Relaxed point defects in AlLiBe6Cd8Te16 (P-4)

Each is one defect in a periodic cell, named by the atoms that it adds and removes. Nearby atoms may have rearranged, and its site needn't be the most stable one. Unless it was free, the lattice is the bulk crystal's, which may come from another functional.

Sb in place of one Te atom (Al4Be24Cd32Li4SbTe63, charge -1), relaxed in r2SCAN+rVV10:
128
Lattice="8.7439 8.7439 -12.0198 8.7439 -8.7439 -12.0198 -8.7439 8.7439 -12.0198" pbc="T T T"
Be 6.623 6.533 -32.942
Te 8.569 6.351 -31.488
Be 8.747 4.371 -30.026
Te 6.769 4.134 -28.564
Te 10.722 4.609 -28.57
Te 6.359 8.943 -28.608
Cd 6.451 6.556 -27.119
Cd 2.269 10.901 -27.142
Be 6.531 10.869 -27.126
Te 4.648 2.337 -25.654
Te 13.395 2.337 -25.655
Te 4.096 6.396 -25.65
Te 4.636 11.084 -25.666
Te 8.57 2.081 -25.631
Te 8.912 6.657 -25.627
Cd 4.369 8.744 -24.209
Al 0.006 -0.001 -24.032
Al 8.745 -0.002 -24.023
Li 4.376 4.369 -24.025
Li 13.123 4.358 -24.026
Al 0.007 8.731 -24.042
Al 8.742 8.743 -24.026
Li 4.371 13.105 -24.031
Cd 0.002 4.402 -23.909
Cd 8.744 4.374 -23.878
Cd 0.005 13.096 -23.893
Te 6.662 -0.188 -22.426
Te 15.402 -0.192 -22.437
Te 2.09 0.192 -22.439
Te 10.837 0.191 -22.436
Te 2.322 4.08 -22.43
Te 11.083 4.079 -22.427
Te 6.415 4.654 -22.409
Te 6.65 8.553 -22.434
Te 2.093 8.933 -22.433
Te 2.333 12.818 -22.418
Cd -2.189 2.291 -20.988
Cd 2.2 6.456 -20.996
Cd 10.935 6.459 -21.002
Cd -2.195 11.02 -21.008
Cd 2.214 15.195 -20.985
Be 6.627 -2.218 -20.915
Be 2.127 2.219 -20.933
Be 10.871 2.219 -20.927
Cd 6.569 2.29 -20.937
Be -2.125 6.538 -20.931
Be 6.616 6.532 -20.926
Be 2.131 10.95 -20.925
Te 8.571 -2.386 -19.461
Te 4.599 -1.961 -19.517
Te 13.345 -1.965 -19.515
Te 4.128 1.959 -19.527
Te 12.898 1.961 -19.513
Te 0.183 2.388 -19.466
Te 8.958 2.382 -19.456
Te -0.179 6.348 -19.468
Te 8.565 6.348 -19.471
Te 4.596 6.773 -19.507
Te 4.148 10.711 -19.503
Te 0.178 11.134 -19.471
Cd 8.743 8.74 -18.051
Cd 4.403 -4.357 -18.035
Be 8.728 -4.366 -18.006
Cd 0.005 -0.004 -18.026
Be 4.396 0.006 -18.016
Be 13.11 -0.005 -18.029
Cd 4.388 4.346 -18.043
Be 0.006 4.368 -18.003
Be 8.743 4.362 -18.009
Cd 13.11 4.367 -18.042
Cd 0.005 8.741 -18.048
Be 4.375 8.741 -18.035
Cd 8.623 0.003 -17.947
Te 2.372 -0.212 -16.58
Te 11.115 -0.215 -16.616
Sb 6.308 0.271 -16.59
Te 2.382 8.543 -16.584
Te -2.377 8.938 -16.585
Te 6.365 8.948 -16.59
Te 6.775 -4.599 -16.517
Te 10.716 -4.133 -16.545
Te -1.974 4.133 -16.544
Te 6.774 4.14 -16.534
Te 1.98 4.603 -16.543
Te 10.72 4.606 -16.538
Cd 6.414 -2.062 -15.214
Be 2.212 -2.135 -15.094
Be 10.949 -2.119 -15.105
Be 6.511 2.115 -15.099
Cd 2.318 2.176 -15.105
Cd -2.285 6.547 -15.101
Be 2.216 6.608 -15.108
Cd 6.459 6.55 -15.133
Cd -6.458 10.944 -15.109
Be -2.209 10.872 -15.108
Cd 2.294 10.944 -15.111
Be 6.535 10.879 -15.118
Te 8.566 -6.66 -13.612
Te 4.089 -2.381 -13.63
Te 8.91 -2.082 -13.629
Te -0.173 2.078 -13.618
Te 8.566 2.083 -13.602
Te 4.638 2.374 -13.592
Te -4.642 6.403 -13.628
Te 4.105 6.403 -13.636
Te 0.182 6.658 -13.61
Te 8.922 6.659 -13.61
Cd 4.372 -0.019 -12.242
Cd -4.359 8.744 -12.173
Cd 4.372 8.742 -12.188
Li 4.365 4.395 -11.987
Cd 0.001 4.36 -11.867
Te 6.419 -4.079 -10.399
Te 6.65 -0.198 -10.429
Te 2.096 0.188 -10.426
Te 2.328 4.075 -10.395
Te -2.33 4.663 -10.405
Te 6.42 4.668 -10.397
Cd -2.194 2.291 -8.968
Cd 2.18 6.452 -8.959
Be 2.122 2.201 -8.908
Te 4.596 -1.967 -7.492
Te 4.15 1.959 -7.492
Te 0.182 2.391 -7.446
Be 4.372 -0.004 -6.012
Cd 4.367 4.372 -6.022
Te 2.382 -0.2 -4.563
Be 2.213 -2.133 -3.085

Sb in place of one Te atom (Al4Be24Cd32Li4SbTe63, charge +1), relaxed in r2SCAN+rVV10:
128
Lattice="8.7439 8.7439 -12.0198 8.7439 -8.7439 -12.0198 -8.7439 8.7439 -12.0198" pbc="T T T"
Te 8.506 6.292 -31.541
Cd 8.609 8.703 -30.154
Te 6.758 4.12 -28.565
Te 10.694 4.562 -28.577
Te 6.324 8.93 -28.582
Cd 6.436 6.527 -27.121
Be 10.909 6.548 -27.127
Be 6.562 10.879 -27.13
Cd 2.423 10.996 -27.129
Te 4.647 2.34 -25.653
Te 8.558 2.066 -25.635
Te 13.375 2.213 -25.635
Te 4.091 6.392 -25.633
Te 8.901 6.633 -25.629
Te 4.729 11.111 -25.605
Cd 4.382 8.744 -24.22
Al 0.026 8.739 -24.051
Al 17.479 0.001 -24.028
Li 13.085 4.231 -23.999
Li 4.366 4.356 -24.02
Cd 8.728 4.343 -23.886
Cd -0.018 4.36 -23.883
Cd 0.055 13.186 -23.827
Te 6.638 -0.182 -22.435
Te 15.38 -0.219 -22.444
Te 2.08 0.187 -22.438
Te 10.821 0.153 -22.435
Te 11.034 4.036 -22.386
Te 2.315 4.077 -22.429
Te 6.405 4.676 -22.42
Te 6.673 8.572 -22.448
Te 2.104 8.937 -22.444
Te 2.377 12.836 -22.379
Cd 6.497 2.293 -21.004
Cd 2.203 6.456 -21.004
Cd 10.979 6.46 -21.03
Cd -2.193 11.038 -20.974
Be -2.187 15.234 -20.971
Cd 2.183 15.22 -20.963
Be 6.597 -2.155 -20.878
Be 2.088 2.212 -20.944
Be 10.842 2.156 -20.901
Be -2.121 6.524 -20.937
Be 6.63 6.553 -20.943
Be 2.13 10.947 -20.919
Te 13.309 -1.985 -19.509
Te 4.579 -1.942 -19.466
Te 12.862 1.944 -19.5
Te 4.091 1.97 -19.521
Te 0.14 2.377 -19.493
Te -0.176 6.344 -19.486
Te 8.6 6.405 -19.52
Te 4.611 6.787 -19.528
Te 4.146 10.699 -19.505
Te 0.18 11.108 -19.47
Te 8.867 2.404 -19.447
Te 8.496 -2.3 -19.343
Cd 4.378 4.373 -18.085
Be 8.798 4.445 -18.06
Be 8.723 -4.356 -17.963
Be 4.236 0.036 -18.021
Be 13.099 -0.013 -18.029
Be -0.017 4.36 -18.034
Be -4.365 8.74 -18.034
Cd 0.009 8.719 -18.03
Be 4.373 8.733 -18.031
Be -0.024 13.088 -18.016
Cd 4.365 13.109 -18.037
Cd 8.753 0.106 -17.894
Te 2.229 -0.298 -16.654
Te -1.964 4.133 -16.551
Te 6.83 4.254 -16.618
Te 1.976 4.607 -16.586
Te 10.75 4.633 -16.571
Te 2.393 8.51 -16.576
Te -2.378 8.93 -16.587
Te 6.372 8.947 -16.605
Te 6.748 -4.625 -16.513
Te 10.709 -4.134 -16.529
Te 11.144 -0.188 -16.514
Sb 6.085 0.25 -16.393
Cd 2.157 2.131 -15.298
Be 6.981 2.323 -15.231
Cd 6.419 -2.198 -15.107
Be 10.943 -2.15 -15.071
Cd -2.289 6.544 -15.103
Be 2.219 6.577 -15.1
Cd 6.466 6.605 -15.082
Be 6.523 10.848 -15.093
Cd -6.457 10.935 -15.094
Be -2.217 10.86 -15.108
Cd 2.282 10.905 -15.101
Te 4.824 1.76 -14.193
Te 8.557 -6.665 -13.612
Te 4.043 -2.509 -13.64
Te 8.905 -2.099 -13.608
Te -0.147 2.096 -13.606
Te 8.735 2.15 -13.574
Te 4.106 6.235 -13.645
Te -4.645 6.397 -13.631
Te 0.184 6.648 -13.614
Te 8.936 6.669 -13.616
Li 4.403 4.059 -12.161
Cd 4.365 8.593 -12.191
Cd -4.387 8.743 -12.199
Cd 4.399 -0.235 -12.14
Al 0.014 -0.013 -12.028
Li -4.33 4.403 -11.969
Al -0.012 8.732 -12.009
Cd 0.016 4.39 -11.846
Te 2.12 0.206 -10.452
Te 6.375 4.613 -10.478
Te 6.389 -4.083 -10.413
Te 6.68 -0.18 -10.428
Te 2.37 4.104 -10.403
Te -2.292 4.705 -10.347
Cd 6.504 -6.465 -8.991
Cd -2.2 2.295 -8.963
Be 2.14 2.232 -8.914
Cd 2.133 6.464 -8.911
Te 4.614 -1.957 -7.506
Te 4.146 1.96 -7.492
Te 0.19 2.438 -7.457
Cd 4.398 -4.371 -6.05
Cd 0.019 0.035 -6.036
Cd 4.358 4.36 -6.01
Te 2.39 -0.188 -4.567
Be 2.227 -2.12 -3.095

Sb in place of one Te atom (Al4Be24Cd32Li4SbTe63, atomic moments summing to 0.5 μB), relaxed in r2SCAN+rVV10:
128
Lattice="8.7439 8.7439 -12.0198 8.7439 -8.7439 -12.0198 -8.7439 8.7439 -12.0198" pbc="T T T"
Be 6.602 6.533 -32.951
Te 8.547 6.344 -31.496
Cd 8.718 8.741 -30.084
Be 8.74 4.37 -30.028
Te 6.768 4.131 -28.564
Te 10.717 4.61 -28.57
Te 6.355 8.939 -28.6
Cd 6.466 6.548 -27.123
Cd 2.294 10.945 -27.118
Be 6.532 10.874 -27.129
Te 4.645 2.34 -25.653
Te 8.564 2.08 -25.634
Te 13.382 2.344 -25.646
Te 4.116 6.391 -25.643
Te 8.942 6.655 -25.631
Te 4.654 11.088 -25.649
Cd 4.371 8.742 -24.21
Al -0.005 0.006 -24.027
Al 8.732 -0.002 -24.026
Li 4.371 4.361 -24.021
Li 13.087 4.392 -24.038
Al 0.004 8.742 -24.04
Cd -0.014 4.381 -23.894
Cd 8.736 4.368 -23.891
Cd 0.005 13.125 -23.877
Te 6.647 -0.188 -22.428
Te 15.387 -0.19 -22.437
Te 2.081 0.196 -22.437
Te 10.818 0.182 -22.427
Te 2.316 4.084 -22.431
Te 11.045 4.057 -22.388
Te 6.413 4.663 -22.414
Te 6.658 8.549 -22.438
Te 2.089 8.936 -22.439
Te 2.335 12.819 -22.418
Cd 6.529 2.289 -20.979
Cd 2.192 6.459 -20.996
Cd 10.94 6.462 -20.992
Cd -2.195 11.033 -21
Cd 2.185 15.199 -20.997
Be 6.598 -2.205 -20.916
Be 2.104 2.221 -20.939
Be 10.843 2.177 -20.889
Be -2.128 6.536 -20.929
Be 6.615 6.535 -20.924
Be 2.124 10.951 -20.927
Te 4.575 -1.961 -19.517
Te 13.327 -1.966 -19.51
Te 4.112 1.975 -19.53
Te 12.879 1.958 -19.497
Te 0.16 2.396 -19.478
Te -0.183 6.35 -19.47
Te 8.565 6.352 -19.473
Te 4.594 6.781 -19.512
Te 4.144 10.707 -19.511
Te 0.177 11.135 -19.471
Te 8.536 -2.396 -19.443
Te 8.881 2.359 -19.407
Be 8.738 -4.389 -18.001
Be 4.342 0.014 -18.046
Be 13.114 -0.006 -18.029
Be -0.005 4.371 -18.007
Cd 4.367 4.366 -18.05
Be 8.74 4.383 -17.997
Cd -0.002 8.743 -18.049
Be 4.368 8.743 -18.034
Cd 8.742 8.74 -18.041
Cd 8.718 -0.051 -17.932
Te 2.342 -0.199 -16.6
Te 11.137 -0.204 -16.56
Sb 6.25 0.285 -16.571
Te 2.378 8.544 -16.586
Te -2.382 8.94 -16.585
Te 6.358 8.956 -16.59
Te 6.768 -4.626 -16.543
Te 10.717 -4.137 -16.542
Te -1.978 4.135 -16.543
Te 6.766 4.194 -16.544
Te 1.971 4.612 -16.546
Te 10.718 4.614 -16.542
Cd 6.533 -2.126 -15.249
Be 2.223 -2.129 -15.118
Be 10.968 -2.142 -15.089
Cd 2.283 2.191 -15.12
Be 6.601 2.192 -15.136
Cd -2.295 6.552 -15.104
Be 2.207 6.614 -15.107
Cd 6.45 6.589 -15.093
Cd -6.458 10.937 -15.104
Be -2.215 10.871 -15.109
Cd 2.288 10.94 -15.113
Be 6.525 10.873 -15.102
Te 4.159 -2.333 -13.704
Te 4.663 2.32 -13.672
Te 8.559 -6.658 -13.614
Te 8.932 -2.085 -13.615
Te -0.176 2.082 -13.614
Te 8.587 2.104 -13.599
Te -4.65 6.401 -13.628
Te 4.088 6.398 -13.626
Te 0.173 6.661 -13.612
Te 8.921 6.669 -13.608
Cd 4.382 -0.017 -12.204
Cd -4.377 8.744 -12.184
Cd 4.359 8.745 -12.184
Al 0.003 -0.003 -12.013
Li -4.37 4.371 -12.005
Li 4.365 4.352 -12.02
Cd -0.005 4.37 -11.87
Te 6.394 -4.07 -10.409
Te 6.655 -0.192 -10.423
Te 2.103 0.189 -10.433
Te 2.322 4.08 -10.393
Te -2.328 4.669 -10.394
Te 6.404 4.666 -10.409
Cd 6.529 -6.448 -8.981
Cd -2.199 2.287 -8.972
Cd 2.174 6.459 -8.955
Be 2.13 2.202 -8.908
Te 4.596 -1.962 -7.492
Te 4.149 1.961 -7.492
Te 0.182 2.383 -7.454
Cd 4.37 -4.369 -6.021
Be 4.37 -0.001 -6.011
Cd -4.367 4.377 -6.028
Cd 4.369 4.366 -6.021
Te 2.38 -0.198 -4.564
Be 2.21 -2.127 -3.084
